Relaxed structures from a DFT study of S on N's site at the I1 stacking fault on (0001) in InN (P63mc)

They can include metastable forms and reference structures, such as a clean host or a free molecule. Learned potentials proposed many of the starting structures, and made any amorphous part.

A guest at one site (In108N107S, charge +1), relaxed in r2SCAN:
216
Lattice="10.6427 -6.1446 0 0 12.2892 0 -1.7738 1.0241 25.7689" pbc="T T T"
In 8.87 -3.074 -0.001
In 1.774 3.072 0
In 0.002 6.143 -0.001
N 5.321 -3.072 2.16
N 8.87 -3.075 2.167
N -0.001 0.001 2.165
N 3.548 0.001 2.165
N 7.094 0 2.157
N 1.774 3.072 2.168
N 5.32 3.07 2.165
N 8.868 3.071 2.16
N 0.002 6.144 2.167
N 3.545 6.143 2.165
N 7.095 6.144 2.159
N 1.773 9.216 2.159
In 5.323 -1.025 2.845
In 8.867 -1.023 2.842
In 7.097 2.046 2.845
In 5.323 5.121 2.843
In 8.867 5.119 2.844
In 0 8.195 2.845
In 3.547 8.194 2.844
In 7.093 8.191 2.845
In 1.774 11.263 2.843
In 0.001 2.048 2.856
In 3.546 2.048 2.855
In 1.774 5.119 2.856
N 5.326 -1.027 5.014
N 8.864 -1.022 5.01
N 0.001 2.048 5.031
N 3.547 2.048 5.031
N 7.099 2.045 5.014
N 1.774 5.119 5.031
N 5.326 5.122 5.01
N 8.865 5.117 5.013
N 0 8.197 5.014
N 3.548 8.197 5.013
N 7.09 8.19 5.014
N 1.774 11.259 5.01
In 5.321 -3.073 5.702
In 8.859 -3.068 5.688
In 3.548 -0.012 5.688
In 7.094 0 5.702
In 1.774 3.072 5.716
In 5.331 3.077 5.688
In 8.869 3.072 5.702
In -0.01 6.15 5.688
In 7.096 6.145 5.702
In 3.557 6.15 5.688
In 1.774 9.215 5.702
In -0.001 12.277 5.688
N 5.321 -3.073 7.875
N 8.849 -3.064 7.858
N 3.549 -0.022 7.859
N 7.094 0 7.875
N 1.774 3.072 7.914
N 5.341 3.081 7.859
N 8.869 3.072 7.875
N 7.096 6.144 7.875
N -0.018 6.156 7.858
N 3.565 6.156 7.858
N 1.774 9.215 7.875
N -0.002 12.267 7.858
In -0.04 2.025 8.498
In 3.587 2.025 8.498
In 1.774 5.165 8.498
In 5.326 -1.029 8.56
In 8.866 -1.023 8.56
In 7.101 2.045 8.56
In 5.324 5.121 8.56
In 8.864 5.116 8.56
In -0.001 8.198 8.559
In 3.548 8.198 8.56
In 7.089 8.19 8.559
In 1.774 11.261 8.56
N 1.774 -1.023 10.737
N 5.324 -1.024 10.733
N 8.87 -1.025 10.737
N -0.041 2.024 10.678
N 3.588 2.024 10.679
N 7.096 2.045 10.733
N 5.32 5.119 10.737
N 8.866 5.12 10.733
N 1.774 5.167 10.679
N 0.002 8.195 10.733
N 3.546 8.195 10.733
N 7.094 8.189 10.733
In 1.774 3.072 11.048
In 5.321 -3.073 11.413
In 8.861 -3.071 11.421
In 3.55 -0.008 11.421
In 7.094 0 11.429
In 5.329 3.073 11.421
In 8.869 3.072 11.413
In -0.005 6.15 11.421
In 3.553 6.15 11.421
In 7.096 6.145 11.429
In 1.774 9.215 11.429
In -0.003 12.281 11.421
N 5.321 -3.073 13.588
N 8.809 -3.076 13.604
N 3.58 -0.051 13.604
N 7.085 0.005 13.611
S 1.774 3.072 13.572
N 5.381 3.068 13.604
N 8.869 3.072 13.588
N 7.105 6.15 13.611
N -0.027 6.198 13.604
N 3.574 6.198 13.604
N 1.774 9.204 13.611
N -0.033 12.238 13.604
In 8.873 -5.119 14.326
In 7.045 -2.035 14.317
In 5.317 1.026 14.327
In 8.832 1.059 14.317
In 7.144 4.11 14.317
In 1.773 7.163 14.327
In 5.358 7.204 14.317
In -0.013 10.19 14.317
In 3.56 10.19 14.317
In 1.774 0.725 14.414
In -0.259 4.245 14.413
In 3.806 4.245 14.414
N 8.87 -5.12 16.491
N 7.091 -2.048 16.485
N 1.773 0.992 16.531
N 5.319 1.024 16.491
N 8.866 1.027 16.485
N -0.027 4.111 16.53
N 3.574 4.111 16.531
N 7.099 4.097 16.485
N 1.773 7.166 16.491
N 5.324 7.171 16.485
N -0.002 10.236 16.485
N 3.548 10.236 16.485
In 5.321 -3.073 17.198
In 8.845 -3.084 17.218
In 3.568 -0.016 17.218
In 7.097 -0.002 17.19
In 1.773 3.072 17.154
In 5.345 3.061 17.219
In 8.869 3.072 17.198
In 7.093 6.143 17.19
In -0.003 6.17 17.218
In 3.55 6.17 17.218
In 1.773 9.219 17.19
In -0.022 12.273 17.218
N 1.773 3.072 19.323
N 5.321 -3.073 19.358
N 8.864 -3.075 19.371
N 3.552 -0.003 19.372
N 7.096 -0.001 19.353
N 5.326 3.069 19.372
N 8.869 3.072 19.358
N -0.001 6.15 19.371
N 3.547 6.15 19.371
N 7.094 6.144 19.353
N 1.773 9.217 19.353
N -0.005 12.286 19.371
In 1.773 1.029 20.046
In 0.004 4.093 20.046
In 3.543 4.093 20.046
In 7.091 -2.045 20.061
In 5.326 1.02 20.065
In 8.864 1.025 20.061
In 7.098 4.099 20.061
In 1.773 7.174 20.065
In 5.325 7.169 20.061
In 8.864 7.165 20.065
In 0.001 10.236 20.061
In 3.546 10.236 20.061
N 7.094 -2.047 22.222
N 1.773 1.026 22.21
N 5.323 1.023 22.224
N 8.867 1.023 22.222
N 0.002 4.095 22.21
N 3.544 4.095 22.21
N 7.096 4.097 22.221
N 1.773 7.169 22.224
N 5.322 7.168 22.222
N 8.868 7.168 22.224
N 0 10.239 22.222
N 3.547 10.239 22.221
In 5.322 -3.072 22.914
In 8.871 -3.071 22.91
In 0.002 0.001 22.91
In 3.544 0 22.908
In 7.095 -0.001 22.918
In 1.773 3.072 22.911
In 5.319 3.074 22.908
In 8.868 3.071 22.914
In -0.001 6.141 22.91
In 3.547 6.141 22.91
In 7.095 6.144 22.917
In 1.774 9.216 22.917
N 5.322 -3.072 25.078
N 8.87 -3.072 25.075
N 0.001 0.001 25.075
N 3.545 0 25.073
N 7.096 -0.001 25.082
N 1.773 3.072 25.075
N 5.319 3.073 25.073
N 8.868 3.07 25.078
N 0 6.142 25.075
N 3.546 6.142 25.075
N 7.096 6.144 25.079
N 1.774 9.215 25.079
In 3.547 -2.048 25.763
In -1.773 1.025 25.765
In 1.774 1.025 25.766
In 5.319 1.024 25.76
In 3.546 4.095 25.766
In 7.094 4.095 25.763
In 1.772 7.166 25.765
In 5.32 7.168 25.762
In -0.001 10.241 25.762

A guest at one site (In108N107S, charge +1), relaxed in r2SCAN:
216
Lattice="10.6427 -6.1446 0 0 12.2892 0 -1.7738 1.0241 25.7689" pbc="T T T"
N 7.098 -0.002 2.149
N 3.547 6.15 2.149
N -0.005 12.287 2.149
N 8.864 -3.069 2.153
N 3.547 0 2.168
N 1.773 3.072 2.168
N 5.321 3.072 2.168
N 8.872 3.075 2.153
N -0.006 6.147 2.153
N 7.099 6.147 2.153
N 1.773 9.212 2.153
N 5.32 9.212 2.153
In 7.094 -4.096 2.841
In 5.329 -1.03 2.827
In 8.869 -1.024 2.842
In -0.01 2.044 2.827
In 7.104 2.044 2.827
In 1.772 5.131 2.827
In 5.321 5.131 2.827
In 8.868 5.12 2.842
In -0.001 8.193 2.841
In 3.547 8.194 2.842
In 1.764 11.259 2.827
In 3.547 2.048 2.851
N 7.094 -4.097 5.013
N 5.337 -1.037 4.998
N 8.867 -1.024 5.015
N -0.02 2.04 4.998
N 3.547 2.048 5.046
N 7.114 2.04 4.998
N 1.771 5.141 4.998
N 5.323 5.141 4.997
N 8.869 5.121 5.015
N -0.001 8.193 5.013
N 3.547 8.191 5.015
N 1.756 11.252 4.997
In 3.547 -0.043 5.637
In 1.736 3.093 5.637
In 5.357 3.093 5.637
In 8.862 -3.07 5.698
In -0.001 0 5.7
In 7.094 0 5.7
In 8.874 3.074 5.698
In -0.006 6.148 5.698
In 3.547 6.144 5.7
In 7.1 6.148 5.698
In 1.772 9.21 5.698
In 5.321 9.21 5.698
N 3.547 -0.044 7.816
N 1.736 3.093 7.816
N 5.357 3.093 7.816
N 8.866 -3.069 7.871
N 0.008 0.004 7.879
N 7.086 0.004 7.879
N 8.871 3.076 7.872
N -0.006 6.143 7.871
N 3.547 6.133 7.879
N 7.1 6.143 7.871
N 1.776 9.211 7.871
N 5.318 9.211 7.871
In 3.547 2.047 8.203
In 5.32 -1.033 8.558
In 8.863 -1.022 8.56
In -0.007 2.052 8.558
In 7.101 2.052 8.558
In 1.766 5.122 8.558
In 5.328 5.122 8.558
In 8.873 5.122 8.56
In -0.001 8.192 8.55
In 3.547 8.186 8.56
In 7.094 8.192 8.55
In 1.774 11.256 8.558
N 5.348 -1.078 10.735
N 8.855 -1.017 10.734
S 3.547 2.047 10.724
N -0.059 2.05 10.735
N 7.154 2.05 10.735
N 8.883 5.127 10.734
N 1.741 5.169 10.735
N 5.354 5.168 10.735
N 0 8.192 10.72
N 3.547 8.176 10.734
N 7.095 8.191 10.72
N 1.747 11.211 10.735
In 8.819 -3.054 11.443
In 0.007 0.003 11.441
In 7.088 0.003 11.441
In 8.919 3.09 11.443
In 3.547 6.135 11.441
In -0.042 6.177 11.443
In 7.137 6.177 11.443
In 1.765 9.162 11.443
In 5.329 9.162 11.443
In 3.547 -0.3 11.554
In 1.515 3.221 11.554
In 5.58 3.22 11.555
N 8.86 -3.066 13.617
N 0.004 0.002 13.612
N 7.09 0.001 13.612
N 8.877 3.079 13.617
N -0.011 6.147 13.617
N 3.547 6.138 13.612
N 7.106 6.147 13.617
N 1.776 9.205 13.617
N 5.318 9.205 13.617
N 3.547 -0.035 13.674
N 1.744 3.088 13.674
N 5.351 3.088 13.674
In 8.876 -5.112 14.326
In 7.083 -2.048 14.326
In 1.768 1.02 14.333
In 5.327 1.02 14.333
In 8.862 1.032 14.326
In 3.547 4.102 14.333
In 1.769 7.157 14.326
In 5.326 7.157 14.326
In 0.011 10.241 14.326
In -0.04 4.118 14.373
In 7.135 4.118 14.374
In 3.547 10.194 14.373
N 8.872 -5.118 16.489
N 7.091 -2.048 16.489
N 1.774 1.024 16.491
N 5.32 1.024 16.492
N 8.866 1.026 16.489
N -0.009 4.101 16.52
N 3.547 4.095 16.492
N 7.104 4.101 16.52
N 1.772 7.164 16.489
N 5.322 7.164 16.489
N 0.004 10.242 16.489
N 3.547 10.23 16.52
In 8.86 -3.074 17.2
In 0 0 17.191
In 3.547 -0.001 17.191
In 7.094 0 17.191
In 1.773 3.072 17.191
In 5.321 3.072 17.191
In 8.878 3.07 17.2
In 3.547 6.143 17.191
In -0.004 6.152 17.2
In 7.099 6.153 17.2
In 1.768 9.209 17.2
In 5.327 9.209 17.2
N 5.323 -3.074 19.36
N 8.867 -3.073 19.36
N 0 0.001 19.354
N 3.547 0.001 19.353
N 7.095 0 19.354
N 1.773 3.072 19.353
N 5.32 3.072 19.353
N 8.871 3.072 19.359
N -0.001 6.147 19.36
N 3.547 6.144 19.354
N 7.096 6.148 19.36
N 1.772 9.215 19.36
In 3.547 -2.048 20.045
In 1.774 1.025 20.048
In 5.32 1.025 20.048
In 0 4.096 20.047
In 3.547 4.096 20.048
In 7.094 4.096 20.045
In 8.871 -5.12 20.054
In 7.094 -2.047 20.052
In 8.868 1.024 20.052
In 1.774 7.167 20.054
In 5.32 7.167 20.052
In 0 10.243 20.052
N 8.87 -5.119 22.217
N 3.547 -2.047 22.211
N 7.095 -2.048 22.215
N 1.773 1.026 22.213
N 5.32 1.025 22.213
N 8.869 1.024 22.215
N 0 4.096 22.213
N 3.546 4.096 22.213
N 7.094 4.096 22.211
N 1.774 7.167 22.217
N 5.319 7.168 22.215
N -0.001 10.243 22.215
In 5.32 -3.072 22.9
In 8.87 -3.07 22.905
In 0.002 0.001 22.906
In 3.546 0.001 22.903
In 7.094 0.001 22.901
In 1.773 3.073 22.905
In 5.32 3.074 22.903
In 8.868 3.073 22.9
In -0.001 6.144 22.905
In 3.547 6.143 22.906
In 7.095 6.144 22.899
In 1.774 9.218 22.9
N 5.321 -3.072 25.067
N 8.869 -3.07 25.073
N 0.002 0.001 25.074
N 3.545 0.001 25.071
N 7.095 0.001 25.066
N 1.773 3.073 25.074
N 5.32 3.075 25.071
N 8.868 3.073 25.067
N -0.002 6.144 25.073
N 3.548 6.143 25.074
N 7.094 6.145 25.065
N 1.773 9.218 25.065
In 5.322 1.024 25.75
In 1.773 7.171 25.75
In 8.866 7.168 25.75
In 7.092 -2.046 25.752
In 1.774 1.026 25.762
In 8.866 1.026 25.752
In 0 4.096 25.762
In 3.546 4.096 25.761
In 7.096 4.098 25.753
In 5.323 7.17 25.752
In 0 10.239 25.752
In 3.547 10.239 25.753

A guest at one site (In108N107S, charge +1), relaxed in r2SCAN:
216
Lattice="10.6427 -6.1446 0 0 12.2892 0 -1.7738 1.0241 25.7689" pbc="T T T"
In 5.323 -3.071 0.001
In 8.87 -3.073 0.01
In 0.002 -0.002 0.003
In 3.548 -0.001 0.003
In 7.094 -0.003 0.001
In 1.776 3.071 0.003
In 5.319 3.071 0.001
In 8.87 3.072 0.01
In 0.001 6.144 0.007
In 3.548 6.144 0.01
In 7.096 6.144 0.007
In 1.774 9.219 0.001
N 5.322 -3.071 2.165
N 8.87 -3.072 2.172
N 0.001 0 2.168
N 3.548 0 2.168
N 7.095 -0.001 2.165
N 1.775 3.072 2.168
N 5.32 3.072 2.165
N 8.869 3.073 2.172
N 0.001 6.145 2.17
N 3.548 6.145 2.172
N 7.096 6.144 2.17
N 1.774 9.219 2.165
In 7.095 -4.096 2.856
In 1.775 -1.024 2.858
In 5.322 -1.024 2.858
In 8.869 -1.023 2.856
In 0.002 2.048 2.858
In 3.548 2.048 2.858
In 7.094 2.048 2.854
In 1.774 5.12 2.859
In 5.322 5.119 2.856
In 8.87 5.121 2.859
In 0.002 8.194 2.856
In 3.548 8.195 2.854
N 7.096 -4.096 5.022
N 1.774 -1.024 5.026
N 5.323 -1.024 5.025
N 8.87 -1.023 5.022
N 0 2.049 5.026
N 3.549 2.049 5.026
N 7.095 2.048 5.02
N 1.774 5.123 5.027
N 5.321 5.12 5.022
N 8.868 5.121 5.027
N 0.001 8.194 5.022
N 3.548 8.195 5.02
In 8.867 -3.07 5.707
In 0 0 5.709
In 3.549 0 5.708
In 7.098 0.002 5.707
In 1.774 3.074 5.709
In 5.324 3.074 5.708
In 8.868 3.07 5.706
In -0.002 6.147 5.707
In 3.55 6.148 5.706
In 7.093 6.146 5.707
In 1.774 9.215 5.708
In 5.322 9.215 5.707
N 8.865 -3.069 7.877
N 3.552 -0.001 7.88
N 7.102 0.002 7.875
N 1.774 3.077 7.88
N 5.325 3.075 7.877
N 8.867 3.066 7.875
N 7.088 6.147 7.876
N -0.005 6.15 7.876
N 3.553 6.151 7.875
N 1.774 9.213 7.877
N 5.324 9.211 7.875
N -0.004 12.288 7.88
In 5.333 -1.03 8.545
In 1.774 5.135 8.544
In 8.858 5.115 8.544
In 7.097 -4.098 8.566
In 8.872 -1.023 8.566
In 7.094 2.047 8.566
In -0.004 2.051 8.55
In 3.552 2.051 8.55
In 5.319 5.121 8.566
In -0.001 8.196 8.566
In 3.549 8.196 8.566
In 1.774 11.261 8.55
N 7.102 -4.101 10.739
N 1.774 -1.024 10.725
N 5.347 -1.038 10.713
N 8.877 -1.026 10.739
N 0 2.049 10.725
N 3.548 2.049 10.725
N 7.089 2.043 10.739
N 5.314 5.118 10.739
N 8.844 5.106 10.712
N 1.774 5.15 10.712
N -0.001 8.201 10.739
N 3.549 8.201 10.739
In 5.33 -3.075 11.423
In 8.873 -3.074 11.427
In 3.577 -0.017 11.357
In 7.102 -0.005 11.423
In 1.774 3.106 11.357
In 5.318 3.071 11.427
In 8.861 3.069 11.423
In 7.088 6.14 11.423
In 0.001 6.154 11.423
In 3.547 6.154 11.423
In 1.774 9.221 11.427
In -0.029 12.273 11.357
N 3.582 -0.02 13.544
N 1.774 3.111 13.544
N -0.034 12.269 13.544
N 5.329 -3.071 13.604
N 8.877 -3.078 13.612
N 7.097 -0.008 13.604
N 5.314 3.067 13.612
N 8.862 3.073 13.604
N 0.005 6.149 13.603
N 3.543 6.149 13.603
N 7.093 6.137 13.603
N 1.774 9.225 13.612
In 1.774 1.023 13.959
In 3.555 -2.052 14.293
In 7.101 -2.053 14.304
In 5.328 1.019 14.293
In 8.869 1.023 14.285
In 0.001 4.103 14.293
In 3.547 4.103 14.293
In 7.089 4.092 14.304
In 1.774 7.175 14.304
In 5.322 7.168 14.285
In 8.863 7.163 14.293
In -0.007 10.237 14.293
N 7.109 -2.058 16.479
S 1.774 1.022 16.465
N 5.381 1.021 16.47
N 8.869 1.023 16.454
N -0.028 4.147 16.47
N 3.576 4.147 16.47
N 7.082 4.087 16.479
N 1.774 7.183 16.479
N 5.322 7.167 16.454
N 8.81 7.165 16.47
N -0.031 10.189 16.47
N 3.579 10.189 16.47
In 8.878 -3.079 17.183
In 7.146 -0.017 17.178
In 8.831 3.035 17.178
In 5.313 3.066 17.183
In 7.045 6.128 17.178
In -0.012 6.194 17.178
In 3.56 6.194 17.178
In 1.774 9.226 17.183
In 5.36 9.179 17.178
In 3.811 -0.154 17.286
In 1.774 3.375 17.286
In -0.263 12.135 17.286
N 8.872 -3.076 19.349
N 7.1 -0.003 19.346
N 5.319 3.069 19.35
N 8.867 3.067 19.346
N -0.001 6.147 19.346
N 3.549 6.147 19.346
N 7.092 6.142 19.346
N 1.774 9.218 19.35
N 5.325 9.212 19.346
N 3.575 -0.018 19.4
N 1.774 3.102 19.399
N -0.027 12.271 19.4
In 7.095 -2.049 20.05
In 1.774 1.022 20.021
In 7.097 4.095 20.05
In 1.774 7.165 20.05
In 5.347 1.034 20.082
In 8.869 1.022 20.058
In -0.023 4.111 20.082
In 3.571 4.111 20.082
In 5.322 7.167 20.058
In 8.844 7.179 20.082
In -0.002 10.211 20.082
In 3.551 10.211 20.082
N 8.864 -5.119 22.234
N 7.095 -2.049 22.213
N 1.774 1.023 22.188
N 5.328 1.026 22.234
N 8.869 1.023 22.219
N -0.005 4.098 22.234
N 3.553 4.098 22.234
N 7.096 4.096 22.213
N 1.774 7.167 22.213
N 5.322 7.167 22.219
N 0 10.233 22.234
N 3.548 10.233 22.234
In 5.327 -3.075 22.922
In 8.864 -3.07 22.928
In 0.004 0.001 22.908
In 3.544 0.001 22.908
In 7.1 -0.005 22.922
In 1.774 3.067 22.908
In 5.328 3.074 22.927
In 8.864 3.069 22.922
In 0.002 6.149 22.922
In 3.547 6.149 22.922
In 7.092 6.14 22.922
In 1.774 9.209 22.927
N 5.324 -3.073 25.083
N 8.869 -3.072 25.086
N 0.002 0.001 25.072
N 3.546 0.001 25.071
N 7.097 -0.002 25.083
N 1.774 3.069 25.072
N 5.323 3.072 25.086
N 8.868 3.071 25.083
N 0.001 6.145 25.083
N 3.548 6.146 25.083
N 7.095 6.143 25.083
N 1.774 9.215 25.086

A guest at one site (In108N107S, charge +1), relaxed in r2SCAN:
216
Lattice="10.6427 -6.1446 0 0 12.2892 0 -1.7738 1.0241 25.7689" pbc="T T T"
N 8.849 -3.063 2.135
N 3.55 -0.021 2.135
N 5.342 3.081 2.135
N -0.018 6.158 2.135
N 3.565 6.158 2.135
N -0.003 12.268 2.135
N 5.321 -3.072 2.152
N 7.096 0 2.153
N 1.774 3.073 2.185
N 8.869 3.073 2.152
N 7.095 6.145 2.152
N 1.774 9.218 2.152
In 1.774 -1.024 2.838
In 5.327 -1.027 2.837
In 8.868 -1.023 2.838
In -0.038 2.027 2.772
In 3.586 2.027 2.772
In 7.102 2.046 2.837
In 5.322 5.122 2.837
In 8.863 5.117 2.837
In 1.774 5.165 2.772
In 0 8.2 2.836
In 3.548 8.201 2.836
In 7.089 8.19 2.836
N 1.774 -1.015 5.016
N 5.327 -1.023 5.01
N 8.876 -1.028 5.016
N -0.039 2.027 4.951
N 3.586 2.027 4.951
N 7.097 2.043 5.01
N 5.314 5.117 5.016
N 8.863 5.122 5.01
N 1.774 5.166 4.951
N 0.004 8.198 5.01
N 3.544 8.198 5.01
N 7.093 8.188 5.01
In 1.773 3.073 5.328
In 5.321 -3.072 5.687
In 8.863 -3.075 5.694
In 3.554 -0.003 5.695
In 7.1 -0.002 5.703
In 5.327 3.069 5.694
In 8.869 3.073 5.687
In 7.09 6.142 5.703
In 0 6.152 5.694
In 3.547 6.152 5.694
In 1.774 9.223 5.703
In -0.006 12.286 5.695
S 1.774 3.073 7.847
N 5.321 -3.072 7.856
N 8.81 -3.073 7.872
N 3.578 -0.05 7.872
N 7.108 -0.007 7.878
N 5.38 3.072 7.872
N 8.869 3.073 7.856
N 7.081 6.137 7.878
N -0.029 6.197 7.871
N 3.576 6.197 7.872
N 1.774 9.233 7.878
N -0.031 12.239 7.872
In 5.359 -1.059 8.579
In 1.773 -1.014 8.585
In 8.877 -1.028 8.585
In 7.145 2.033 8.579
In 5.313 5.116 8.585
In 8.83 5.085 8.579
In -0.012 8.244 8.578
In 3.559 8.244 8.579
In 7.045 8.178 8.578
In -0.258 1.9 8.683
In 3.805 1.899 8.683
In 1.773 5.419 8.683
N 5.324 -1.027 10.747
N 7.099 2.047 10.747
N 8.865 5.117 10.747
N -0.001 8.197 10.746
N 3.548 8.197 10.746
N 7.091 8.191 10.746
N 1.773 -1.02 10.751
N 8.872 -1.026 10.751
N -0.027 2.033 10.797
N 3.574 2.033 10.798
N 5.318 5.118 10.751
N 1.773 5.151 10.797
In 1.773 3.072 11.426
In 5.321 -3.073 11.462
In 8.844 -3.062 11.484
In 3.551 -0.027 11.484
In 7.094 0 11.453
In 5.346 3.082 11.485
In 8.869 3.072 11.462
In 7.095 6.145 11.453
In -0.022 6.16 11.484
In 3.568 6.16 11.484
In 1.773 9.216 11.453
In -0.004 12.262 11.484
N 5.321 -3.073 13.629
N 8.863 -3.07 13.642
N 3.548 -0.007 13.643
N 7.093 0 13.622
N 1.773 3.072 13.599
N 5.326 3.074 13.643
N 8.869 3.071 13.628
N -0.006 6.147 13.642
N 3.552 6.147 13.642
N 7.096 6.145 13.622
N 1.773 9.214 13.622
N -0.001 12.282 13.642
In 7.089 -2.043 14.338
In 1.773 1.028 14.328
In 5.323 1.022 14.335
In 8.861 1.025 14.338
In 0.004 4.093 14.328
In 3.543 4.093 14.328
In 7.1 4.101 14.338
In 1.773 7.169 14.335
In 5.328 7.17 14.338
In 8.867 7.167 14.335
In 0.002 10.233 14.338
In 3.545 10.233 14.338
N 8.869 -5.121 16.495
N 7.094 -2.047 16.498
N 1.773 1.026 16.49
N 5.322 1.023 16.496
N 8.867 1.023 16.498
N 0.002 4.094 16.49
N 3.545 4.094 16.49
N 7.097 4.097 16.498
N 1.773 7.167 16.495
N 5.323 7.168 16.499
N 0.001 10.238 16.499
N 3.547 10.238 16.498
In 5.322 -3.073 17.191
In 8.87 -3.072 17.186
In 0.001 0 17.186
In 3.546 0 17.184
In 7.094 0 17.194
In 1.773 3.072 17.191
In 5.32 3.073 17.184
In 8.869 3.071 17.191
In -0.001 6.142 17.186
In 3.547 6.142 17.186
In 7.097 6.145 17.192
In 1.774 9.214 17.192
N 3.546 0 19.349
N 5.32 3.073 19.349
N 5.323 -3.072 19.354
N 8.871 -3.072 19.352
N 0.001 0.001 19.351
N 7.096 -0.001 19.357
N 1.773 3.072 19.354
N 8.869 3.07 19.354
N 0 6.142 19.352
N 3.547 6.143 19.351
N 7.097 6.145 19.355
N 1.774 9.215 19.355
In 8.87 -5.119 20.043
In 7.097 -2.05 20.044
In 3.548 -2.048 20.039
In 1.774 1.024 20.043
In 5.32 1.024 20.037
In 8.871 1.023 20.044
In 0 4.096 20.045
In 3.547 4.095 20.043
In 7.095 4.095 20.039
In 1.773 7.166 20.043
In 5.321 7.168 20.038
In 0 10.241 20.038
N 8.869 -5.119 22.211
N 7.097 -2.05 22.212
N 3.548 -2.048 22.205
N 1.775 1.025 22.211
N 5.321 1.024 22.203
N 8.871 1.024 22.212
N 0 4.096 22.214
N 3.547 4.094 22.211
N 7.095 4.096 22.205
N 1.772 7.168 22.211
N 5.322 7.168 22.204
N 0 10.241 22.204
In 8.87 -3.072 22.901
In 3.55 -0.001 22.891
In 7.094 0.001 22.887
In 1.774 3.072 22.9
In 5.324 3.071 22.891
In 8.87 3.075 22.891
In 0.001 6.144 22.901
In 3.55 6.145 22.888
In 7.093 6.143 22.89
In 1.774 9.219 22.89
In 5.32 9.215 22.891
In 0.001 12.287 22.888
N 8.869 -3.072 25.076
N 3.553 -0.002 25.06
N 7.091 0.003 25.055
N 1.774 3.072 25.075
N 5.326 3.07 25.06
N 8.869 3.078 25.06
N 0.001 6.145 25.076
N 3.552 6.147 25.056
N 7.091 6.142 25.059
N 1.774 9.223 25.059
N 5.317 9.214 25.06
N 0.001 12.284 25.056
In 3.548 -2.048 25.748
In 7.085 -2.043 25.733
In 1.775 1.013 25.734
In 5.321 1.025 25.749
In 8.86 1.031 25.733
In 3.558 4.101 25.734
In 7.096 4.097 25.748
In 1.783 7.175 25.734
In 5.323 7.169 25.748
In 8.868 7.158 25.734
In 0 10.24 25.748
In 0 4.097 25.758
